Relaxed surfaces of WMo7 (Im-3m)

Miller indices refer to the conventional cell with roughly a = 6.3 Å. A slab's termination, or an adsorbate's site, needn't be the most stable one. Unless it was free, the lattice is the bulk crystal's, which may come from another functional.

A (110) slab (14 Mo and 2 W atoms), relaxed in r2SCAN with the first 8 atoms held:
16
Lattice="5.4644 0 0 -1.8215 5.1519 0 0 0 21.4325" pbc="T T F"
W 0 0 6.227
Mo 2.732 0 6.205
Mo -0.911 2.576 6.205
Mo 1.821 2.576 6.207
Mo 0.911 1.288 8.351
Mo 3.643 1.288 8.351
Mo 0 3.864 8.351
Mo 2.732 3.864 8.351
Mo 0 0 10.599
Mo 2.732 0 10.595
Mo -0.911 2.576 10.595
W 1.821 2.576 10.594
Mo 0.91 1.287 12.732
Mo 3.639 1.291 12.724
Mo 0.004 3.861 12.724
Mo 2.733 3.865 12.732

A (110) slab with H added as an adsorbate (1 H, 28 Mo and 4 W atoms), relaxed in r2SCAN with the first 16 atoms held:
33
Lattice="3.6429 5.1519 0 -7.2859 5.1519 0 0 0 21.4325" pbc="T T F"
Mo -1.825 1.291 6.22
Mo 0.91 1.287 6.212
Mo -5.46 3.861 6.22
Mo -2.732 3.865 6.212
Mo 0.004 3.861 6.22
Mo 2.733 3.865 6.212
Mo -3.647 6.443 6.22
Mo -0.911 6.439 6.212
Mo 0 0 8.351
W -3.643 2.576 8.351
Mo -0.911 2.576 8.351
W 1.821 2.576 8.351
Mo -4.554 5.152 8.351
Mo -1.821 5.152 8.351
Mo 0.911 5.152 8.351
Mo -2.732 7.728 8.351
Mo -1.826 1.291 10.603
Mo -5.459 3.86 10.59
Mo -2.732 3.867 10.594
Mo -0.002 3.866 10.591
Mo -6.375 6.435 10.601
Mo -3.649 6.444 10.595
Mo -0.914 6.439 10.594
Mo -4.549 9.017 10.601
Mo -3.684 2.605 12.722
W -7.269 5.14 12.722
W -1.816 5.148 12.707
Mo -5.449 7.717 12.731
Mo -0.912 2.6 12.768
Mo 0.887 5.145 12.768
Mo -4.556 5.16 12.76
Mo -2.74 7.727 12.76
H -1.273 0.9 13.815

A (110) slab with H added as an adsorbate (1 H, 28 Mo and 4 W atoms), relaxed in r2SCAN with the first 16 atoms held:
33
Lattice="3.6429 5.1519 0 -7.2859 5.1519 0 0 0 21.4325" pbc="T T F"
Mo -1.825 1.291 6.22
Mo 0.91 1.287 6.212
Mo -5.46 3.861 6.22
Mo -2.732 3.865 6.212
Mo 0.004 3.861 6.22
Mo 2.733 3.865 6.212
Mo -3.647 6.443 6.22
Mo -0.911 6.439 6.212
Mo 0 0 8.351
W -3.643 2.576 8.351
Mo -0.911 2.576 8.351
W 1.821 2.576 8.351
Mo -4.554 5.152 8.351
Mo -1.821 5.152 8.351
Mo 0.911 5.152 8.351
Mo -2.732 7.728 8.351
Mo -1.826 1.291 10.603
Mo -5.463 3.863 10.59
Mo -2.734 3.864 10.601
Mo 0.013 3.855 10.592
Mo -6.373 6.44 10.595
Mo -3.646 6.442 10.598
Mo -0.912 6.441 10.601
Mo -4.553 9.014 10.595
Mo -3.665 2.592 12.746
Mo 1.818 2.578 12.738
W -7.254 5.129 12.698
W -1.827 5.156 12.705
Mo -0.888 2.576 12.771
Mo 0.919 5.131 12.771
Mo -4.547 5.15 12.758
Mo -2.728 7.722 12.758
H -2.355 1.665 13.821

A (110) slab with H added as an adsorbate (1 H, 28 Mo and 4 W atoms), relaxed in r2SCAN with the first 16 atoms held:
33
Lattice="3.6429 5.1519 0 -7.2859 5.1519 0 0 0 21.4325" pbc="T T F"
Mo -1.825 1.291 6.22
Mo 0.91 1.287 6.212
Mo -5.46 3.861 6.22
Mo -2.732 3.865 6.212
Mo 0.004 3.861 6.22
Mo 2.733 3.865 6.212
Mo -3.647 6.443 6.22
Mo -0.911 6.439 6.212
Mo 0 0 8.351
W -3.643 2.576 8.351
Mo -0.911 2.576 8.351
W 1.821 2.576 8.351
Mo -4.554 5.152 8.351
Mo -1.821 5.152 8.351
Mo 0.911 5.152 8.351
Mo -2.732 7.728 8.351
Mo -1.826 1.294 10.604
Mo -2.732 3.869 10.586
Mo 0.002 3.86 10.604
Mo -6.375 6.438 10.6
Mo -3.645 6.443 10.601
Mo -0.91 6.441 10.589
Mo -4.545 9.008 10.588
Mo -1.818 9.011 10.602
Mo -3.636 2.575 12.745
Mo -4.513 5.124 12.743
W -1.808 5.154 12.715
Mo 0.895 5.159 12.74
W -3.637 10.29 12.735
Mo -0.933 2.588 12.755
Mo -5.431 7.738 12.754
Mo -2.734 7.727 12.754
H 0.388 1.619 13.801

A (110) slab with OH added as an adsorbate (1 H, 28 Mo, 1 O and 4 W atoms), relaxed in r2SCAN with the first 16 atoms held:
34
Lattice="3.6429 5.1519 0 -7.2859 5.1519 0 0 0 21.4325" pbc="T T F"
W 0 0 6.227
Mo -3.643 2.576 6.207
Mo -0.911 2.576 6.205
Mo 1.821 2.576 6.207
Mo -4.554 5.152 6.205
W -1.821 5.152 6.227
Mo 0.911 5.152 6.205
Mo -2.732 7.728 6.205
Mo -1.821 1.288 8.351
Mo 0.911 1.288 8.351
Mo -5.464 3.864 8.351
Mo -2.732 3.864 8.351
Mo 0 3.864 8.351
Mo 2.732 3.864 8.351
Mo -3.643 6.44 8.351
Mo -0.911 6.44 8.351
Mo -0.002 0.001 10.588
W -3.629 2.566 10.567
Mo -0.912 2.571 10.596
W 1.817 2.579 10.567
Mo -4.54 5.144 10.614
Mo -1.828 5.157 10.611
Mo 0.915 5.154 10.596
Mo -2.72 7.717 10.614
Mo 0.1 3.793 12.692
Mo 1.767 6.478 12.729
Mo -1.829 9.021 12.701
Mo -2.713 3.794 12.803
Mo -6.347 6.408 12.754
Mo -0.84 6.444 12.804
Mo -3.728 6.5 12.754
Mo -4.515 8.999 12.754
O -2.391 5.554 14.121
H -2.429 5.581 15.083

A (110) slab with OH added as an adsorbate (1 H, 28 Mo, 1 O and 4 W atoms), relaxed in r2SCAN with the first 16 atoms held:
34
Lattice="3.6429 5.1519 0 -7.2859 5.1519 0 0 0 21.4325" pbc="T T F"
Mo -1.825 1.291 6.22
Mo 0.91 1.287 6.212
Mo -5.46 3.861 6.22
Mo -2.732 3.865 6.212
Mo 0.004 3.861 6.22
Mo 2.733 3.865 6.212
Mo -3.647 6.443 6.22
Mo -0.911 6.439 6.212
Mo 0 0 8.351
W -3.643 2.576 8.351
Mo -0.911 2.576 8.351
W 1.821 2.576 8.351
Mo -4.554 5.152 8.351
Mo -1.821 5.152 8.351
Mo 0.911 5.152 8.351
Mo -2.732 7.728 8.351
Mo -1.832 1.295 10.616
Mo 0.913 1.292 10.594
Mo 0.02 3.85 10.569
Mo -5.469 3.867 10.569
Mo -2.72 3.854 10.609
Mo 2.73 3.86 10.594
Mo -3.648 6.444 10.59
Mo -0.897 6.431 10.609
Mo 1.766 2.615 12.744
W -7.197 5.089 12.681
W -1.816 5.148 12.694
Mo -3.727 2.636 12.767
Mo -0.852 2.575 12.816
Mo -4.518 5.136 12.759
Mo 0.929 5.096 12.815
Mo -2.706 7.699 12.759
O 1.244 6.847 14.146
H 1.203 6.875 15.107

A (110) slab with OH added as an adsorbate (1 H, 28 Mo, 1 O and 4 W atoms), relaxed in r2SCAN with the first 16 atoms held:
34
Lattice="3.6429 5.1519 0 -7.2859 5.1519 0 0 0 21.4325" pbc="T T F"
Mo -1.825 1.291 6.22
Mo 0.91 1.287 6.212
Mo -5.46 3.861 6.22
Mo -2.732 3.865 6.212
Mo 0.004 3.861 6.22
Mo 2.733 3.865 6.212
Mo -3.647 6.443 6.22
Mo -0.911 6.439 6.212
Mo 0 0 8.351
W -3.643 2.576 8.351
Mo -0.911 2.576 8.351
W 1.821 2.576 8.351
Mo -4.554 5.152 8.351
Mo -1.821 5.152 8.351
Mo 0.911 5.152 8.351
Mo -2.732 7.728 8.351
Mo -1.813 1.283 10.61
Mo 0.906 1.288 10.612
Mo 0.017 3.849 10.615
Mo -2.733 3.871 10.567
Mo -3.645 6.444 10.601
Mo -0.911 6.441 10.581
Mo -4.539 9.004 10.57
Mo -1.82 9.009 10.602
Mo -4.462 5.077 12.725
W -1.795 5.146 12.718
Mo 0.908 5.147 12.718
Mo -0.979 2.617 12.763
Mo -2.77 7.75 12.758
Mo 0.029 7.7 12.751
Mo -5.382 7.758 12.803
W -3.627 10.253 12.78
O 0.371 1.625 14.119
H 0.348 1.605 15.081

A (110) slab with OH added as an adsorbate (1 H, 28 Mo, 1 O and 4 W atoms), relaxed in r2SCAN with the first 16 atoms held:
34
Lattice="3.6429 5.1519 0 -7.2859 5.1519 0 0 0 21.4325" pbc="T T F"
Mo -1.825 1.291 6.22
Mo 0.91 1.287 6.212
Mo -5.46 3.861 6.22
Mo -2.732 3.865 6.212
Mo 0.004 3.861 6.22
Mo 2.733 3.865 6.212
Mo -3.647 6.443 6.22
Mo -0.911 6.439 6.212
Mo 0 0 8.351
W -3.643 2.576 8.351
Mo -0.911 2.576 8.351
W 1.821 2.576 8.351
Mo -4.554 5.152 8.351
Mo -1.821 5.152 8.351
Mo 0.911 5.152 8.351
Mo -2.732 7.728 8.351
Mo 0.908 1.284 10.591
Mo -2.73 3.867 10.582
Mo -0.008 3.869 10.598
Mo 2.731 3.861 10.578
Mo -3.635 6.434 10.598
Mo -0.912 6.438 10.583
Mo 1.852 6.416 10.62
Mo -1.854 9.037 10.619
Mo -3.641 2.58 12.71
Mo -0.911 2.594 12.72
Mo 1.825 2.582 12.683
Mo -4.536 5.158 12.72
W -1.82 5.154 12.723
Mo 0.903 5.155 12.722
Mo -2.727 7.722 12.722
W 0.007 0.009 13.039
O 3.632 5.139 14.936
H -6.837 5.781 15.486
